Relaxed structures: amorphous Co80Y20

A learned potential made each cell by melting and quenching, and DFT then relaxed it at 0 K.

A cell of the glass, with its volume free (Co80Y20), relaxed in r2SCAN:
100
Lattice="11.3209 0 0 0 11.3209 0 0 0 11.3209" pbc="T T T"
Co 2.339 9.684 0.058
Y 4.599 0.42 0.184
Co 1.066 5.258 0.222
Co 7.152 2.379 0.541
Co 2.844 7.158 0.475
Co 8.502 9.947 0.501
Co 1.756 2.94 0.715
Co 10.288 6.384 0.779
Co 11.152 1.603 0.925
Co 10.656 8.841 1.3
Co 7.301 0.357 1.536
Y 5.39 6.714 1.463
Co 8.411 7.806 1.461
Co 6.286 9.52 1.575
Co 3.881 9.265 1.862
Co 9.985 11.133 1.89
Co 9.127 2.084 2.047
Y 4.82 3.376 2.011
Co 2.658 5.19 2.006
Co 0.856 6.719 2.086
Co 1.608 8.788 2.212
Y 8.023 4.911 2.328
Y 1.741 0.193 2.362
Y 0.043 4.175 2.806
Co 2.415 2.659 3.105
Co 10.05 7.549 3.139
Co 3.107 7.142 3.165
Co 7.185 2 3.263
Co 7.267 7.482 3.403
Co 11.134 9.765 3.47
Co 5.191 8.61 3.662
Y 4.838 0.335 3.803
Y 8.019 10.222 3.811
Co 5.387 6.059 4.145
Co 2.779 9.425 4.218
Y 10.505 1.386 4.354
Co 6.395 3.911 4.398
Co 9.625 5.806 4.463
Co 8.765 3.61 4.641
Y 2.909 4.635 5.027
Y 0.9 7.498 5.135
Co 8.683 7.896 5.17
Co 2.557 1.779 5.255
Co 7.448 5.81 5.282
Co 3.84 7.406 5.389
Co 7.751 1.66 5.456
Co 10.129 9.589 5.469
Co 10.795 4.343 5.734
Co 6.385 7.963 5.721
Co 4.542 9.584 5.74
Y 1.153 10.93 6.204
Y 5.234 2.625 6.421
Co 0.886 2.857 6.617
Co 5.26 5.627 6.618
Co 9.585 2.337 6.705
Co 3.745 0.131 6.752
Co 7.872 4.152 6.818
Co 9.375 0.056 6.862
Y 6.587 10.879 6.994
Y 9.841 6.458 7.153
Co 8.464 8.97 7.18
Co 2.782 9.041 7.265
Co 3.013 6.544 7.413
Co 1.103 5.116 7.502
Co 4.94 8.086 7.528
Co 2.675 2.011 7.689
Co 7.142 6.64 7.66
Co 10.776 9.421 7.679
Co 10.314 3.945 8.197
Co 0.919 7.597 8.291
Co 3.538 4.222 8.358
Co 6.059 4.276 8.446
Co 4.83 1.256 8.841
Co 6.808 8.77 8.779
Co 4.645 10.017 8.849
Y 11.215 1.253 8.928
Y 7.69 2.038 8.943
Co 8.262 5.065 9.012
Co 2.723 11.265 8.966
Co 8.878 10.735 9.097
Co 0.983 9.774 9.336
Co 1.268 3.847 9.458
Co 2.931 8.354 9.497
Co 2.169 6.067 9.616
Y 5.084 6.396 9.646
Co 11.073 5.828 9.656
Y 9.593 8.23 9.86
Co 2.866 2.281 10
Co 5.043 3.161 10.209
Co 6.842 10.634 10.221
Co 6.79 4.387 10.911
Co 1.618 0.589 10.968
Y 9.845 3.706 11.026
Co 8.133 6.2 11.016
Co 0.807 7.809 10.969
Co 6.986 8.245 11.005
Co 4.753 8.975 10.955
Co 3.308 4.504 11.055
Co 10.97 10.601 11.1
Co 9.02 0.818 11.157

A cell of the glass, with its volume free (Co80Y20), relaxed in r2SCAN:
100
Lattice="11.3462 0 0 0 11.3462 0 0 0 11.3462" pbc="T T T"
Co 3.15 1.575 0.032
Co 3.618 10.633 0.111
Co 10.634 8.186 0.243
Y 1.456 4.24 0.376
Co 8.027 9.297 0.424
Co 1.31 9.427 0.457
Co 8.617 7.029 0.579
Co 4.107 8.188 0.573
Co 7.659 0.236 0.88
Co 5.541 1.729 0.943
Co 9.655 3.674 1.027
Co 7.844 4.939 0.995
Co 1.979 7.291 1.128
Co 3.872 5.686 1.348
Co 5.616 10.258 1.254
Co 9.661 1.424 1.416
Co 5.712 4.23 1.472
Y 1.088 0.904 1.738
Co 3.548 3.105 1.785
Co 9.786 10.476 1.939
Co 7.537 2.608 2.04
Y 10.739 6.056 2.12
Y 6.29 7.425 2.177
Co 3.162 9.759 2.199
Co 4.006 0.617 2.288
Co 9.082 8.275 2.507
Co 7.568 10.044 2.674
Co 6.34 0.625 2.877
Co 10.706 3.038 2.958
Co 3.547 7.634 3.047
Co 5.367 2.602 3.245
Co 1.575 3.853 3.16
Co 8.67 0.892 3.419
Co 1.838 6.069 3.396
Y 0.66 8.946 3.354
Co 5.191 9.817 3.548
Y 8.091 4.747 3.807
Co 2.465 0.051 3.98
Co 3.155 2.287 4.021
Y 4.461 5.07 3.981
Co 10.794 0.328 4.214
Co 9.261 9.938 4.345
Co 7.284 8.539 4.47
Co 0.89 2.09 4.653
Co 7.071 2.101 4.736
Co 10.834 4.837 4.663
Co 9.368 7.335 4.652
Co 4.73 0.531 4.801
Co 3.286 9.401 4.817
Co 7.049 10.971 4.858
Co 9.746 2.614 4.994
Co 5.175 7.659 4.994
Co 2.778 7.115 5.289
Co 4.932 2.901 5.638
Co 0.441 6.794 5.724
Co 1.103 10.994 5.703
Co 7.231 6.669 5.814
Co 10.728 8.914 5.778
Co 8.811 0.711 5.916
Y 1.937 4.308 6.003
Co 5.422 9.793 6.031
Co 2.693 1.456 6.334
Co 1.602 8.891 6.572
Co 11.124 1.552 6.697
Co 9.655 6.146 6.652
Co 10.597 3.933 6.842
Co 3.333 10.652 6.879
Y 7.85 3.765 7.041
Co 4.003 8.271 7.024
Y 8.043 9.36 7.004
Co 10.589 10.724 7.173
Y 4.91 5.676 7.337
Y 5.971 0.998 7.383
Co 3.806 3.019 7.624
Co 2.142 6.838 7.591
Co 7.851 6.668 8.014
Co 1.316 11.072 8.114
Co 8.759 0.614 8.187
Co 0.44 5.429 8.243
Co 6.083 8.179 8.332
Y 10.837 8.117 8.503
Co 9.933 2.498 8.613
Co 5.012 10.167 8.553
Y 1.353 2.442 8.906
Co 2.613 4.946 8.883
Co 3.522 0.608 8.99
Y 2.829 8.771 9.478
Co 7.399 10.663 9.591
Co 8.168 8.102 9.815
Y 9.649 5.224 9.871
Y 4.562 3.396 10.225
Co 5.475 0.334 10.45
Co 0.958 6.703 10.365
Y 10.192 10.913 10.404
Co 1.682 11.273 10.391
Y 7.769 2.327 10.473
Y 6.172 6.289 10.477
Co 3.297 6.219 10.593
Co 5.837 9.134 10.591
Co 10.58 2.452 10.777

A cell of the glass, with its volume free (Co80Y20), relaxed in r2SCAN:
100
Lattice="11.3472 0 0 0 11.3472 0 0 0 11.3472" pbc="T T T"
Co 8.424 5.232 0.019
Y 0.806 8.846 0.175
Co 4.739 3.504 0.437
Co 10.823 0.202 0.538
Co 1.764 0.511 0.67
Co 1.74 6.239 0.683
Co 3.352 10.227 0.686
Co 6.846 7.011 0.796
Co 9.214 7.219 1.12
Co 5.134 8.776 1.23
Co 5.585 11.083 1.248
Co 3.817 1.622 1.497
Co 6.39 2.01 1.524
Co 8.727 2.55 1.454
Co 7.535 9.093 1.717
Co 7.004 4.43 1.872
Y 4.535 5.901 2.054
Co 9.817 9.665 2.101
Co 0.01 7.14 2.196
Co 9.606 0.625 2.416
Co 0.838 10.605 2.443
Y 10.068 4.798 2.54
Co 2.946 3.609 2.627
Co 1.554 5.35 2.769
Co 3.26 11.138 2.845
Co 7.492 11.302 2.793
Y 0.654 1.924 2.872
Y 2.571 8.364 2.956
Co 5.191 3.248 3.053
Co 7.317 6.587 3.082
Co 5.382 0.902 3.384
Co 9.323 7.603 3.475
Co 11.192 9.076 3.846
Y 5.646 9.303 3.823
Y 8.029 2.502 4.113
Co 3.227 1.877 4.152
Co 8.459 9.712 4.193
Co 1.036 3.909 4.542
Co 6.459 4.851 4.494
Co 1.775 11.024 4.615
Co 5.439 6.846 4.948
Co 6.926 0.093 5.16
Y 0.959 6.676 5.203
Co 4.338 0.064 5.345
Y 10.298 0.113 5.335
Co 5.46 2.428 5.267
Y 3.655 4.561 5.333
Co 7.536 7.75 5.422
Co 3.129 9.303 5.519
Co 10.598 2.997 5.645
Co 9.843 8.368 5.701
Y 9.069 5.457 5.847
Co 1.405 1.8 5.901
Co 0.718 9.376 5.963
Co 3.707 7.281 6.339
Co 3.567 1.876 6.611
Co 8.162 10.166 6.67
Co 8.25 1.432 6.8
Co 6.876 3.507 6.772
Co 2.536 11.038 6.979
Co 5.942 1.121 7.073
Y 5.489 9.447 7.301
Co 10.838 7.064 7.47
Co 9.16 3.395 7.613
Y 6.124 6.144 7.573
Co 10.943 1.868 7.697
Y 0.897 4.286 7.692
Co 8.536 7.731 7.651
Co 10.303 9.416 7.698
Co 0.477 11.117 7.899
Y 1.781 8.482 8.237
Co 3.199 6.01 8.27
Co 9.329 0.32 8.433
Co 4.204 0.428 8.435
Co 2.086 1.652 8.389
Y 4.669 3.369 8.773
Co 7.398 2.199 8.93
Co 6.788 11.32 8.906
Co 9.839 5.614 9.028
Co 7.748 4.562 9.089
Co 8.312 9.525 9.064
Co 10.268 7.832 9.593
Co 1.23 6.183 9.692
Co 2.381 10.756 9.709
Co 10.669 10.356 9.844
Co 7.886 7.157 9.945
Co 0.585 1.049 10.01
Y 9.894 2.985 10.343
Y 4.335 7.738 10.344
Co 4.874 10.515 10.27
Co 3.32 1.378 10.537
Co 3.509 5.319 10.511
Co 5.597 1.361 10.651
Co 5.973 5.323 10.746
Co 6.724 9.2 10.746
Co 7.043 3.245 10.997
Co 10.798 5.975 11.188
Co 9.203 9.105 11.234
Y 8.103 0.253 11.298
Y 1.756 3.549 11.283

A cell of the glass, with its volume free (Co80Y20), relaxed in r2SCAN:
100
Lattice="11.3892 0 0 0 11.3892 0 0 0 11.3892" pbc="T T T"
Co 3.986 1.793 0.047
Co 11.199 7.957 -0.001
Co 6.513 8.582 0.082
Co 3.791 5.719 0.497
Co 2.405 9.331 0.501
Y 10.152 1.063 0.554
Co 0.337 3.329 0.881
Co 5.773 0.209 1.018
Co 2.822 3.68 0.997
Co 5.26 3.943 1.218
Co 1.878 1.606 1.294
Co 3.484 11.282 1.298
Co 4.827 9.339 1.476
Y 9.157 6.803 1.739
Co 5.763 6.987 1.742
Co 10.395 9.597 1.687
Co 9.681 3.964 1.815
Co 7.324 4.707 1.773
Co 3.287 7.57 1.867
Co 1.016 10.865 1.858
Y 1.05 5.581 2.19
Co 0.935 8.409 2.178
Co 4.316 2.083 2.313
Y 7.239 1.995 2.484
Y 7.469 9.69 2.583
Co 2.978 9.744 2.956
Co 0.521 1.471 3.191
Co 9.807 2.228 3.279
Co 2.305 3.05 3.266
Co 5.022 11.151 3.319
Co 9.975 11.249 3.32
Y 4.008 5.24 3.413
Co 2.845 0.647 3.499
Co 4.769 8.32 3.696
Co 8.664 4.345 3.844
Co 9.992 8.768 3.814
Co 2.472 7.77 4.106
Co 0.165 7.178 4.161
Y 6.816 6.247 4.405
Y 0.921 10.237 4.779
Co 9.421 6.399 4.862
Y 4.976 2.388 5.014
Co 10.505 1.213 5.25
Co 1.776 1.81 5.198
Y 11.272 4.011 5.164
Co 8.595 2.525 5.345
Co 1.77 5.992 5.354
Co 8.375 8.507 5.372
Co 6.163 8.854 5.404
Co 9.798 10.377 5.564
Y 7.299 11.386 5.595
Co 2.747 4.019 5.929
Y 3.873 10.695 6.1
Co 8.516 4.541 6.352
Y 3.98 7.095 6.564
Y 11.079 7.672 6.742
Co 0.575 0.988 6.962
Co 2.999 1.98 7.102
Co 9.518 0.533 7.394
Co 10.034 2.779 7.443
Co 7.563 2.272 7.474
Y 7.818 6.984 7.64
Co 6.089 9.502 7.581
Co 8.85 9.641 7.56
Co 5.521 1.138 7.698
Y 5.598 4.263 7.672
Co 1.512 5.584 7.659
Co 0.91 3.178 7.937
Co 11.26 10.369 7.965
Co 10.573 5.001 8.124
Co 3.023 4.037 8.362
Co 7.374 0.057 8.577
Co 2.133 0.299 8.56
Co 8.424 4.22 8.781
Co 5.286 7.881 9.035
Y 2.021 8.803 9.085
Co 11.313 1.108 9.243
Co 3.862 1.871 9.166
Co 10.149 8.479 9.287
Co 9.004 1.827 9.406
Co 3.553 6.166 9.472
Co 0.375 6.568 9.474
Co 7.525 9.109 9.465
Co 9.452 10.827 9.585
Co 10.789 3.382 9.882
Co 9.407 6.315 9.941
Y 4.801 10.634 9.979
Co 1.742 2.429 10.325
Y 6.567 2.353 10.437
Co 4.103 3.944 10.377
Co 1.726 4.762 10.378
Y 6.548 5.873 10.64
Co 0.037 10.187 10.733
Co 1.893 0.094 10.826
Co 8.882 4.103 11.14
Co 4.244 7.874 11.055
Co 7.587 11.117 11.072
Co 10.967 5.341 11.311
Co 1.893 7.011 11.306
Co 9.022 9.186 11.279
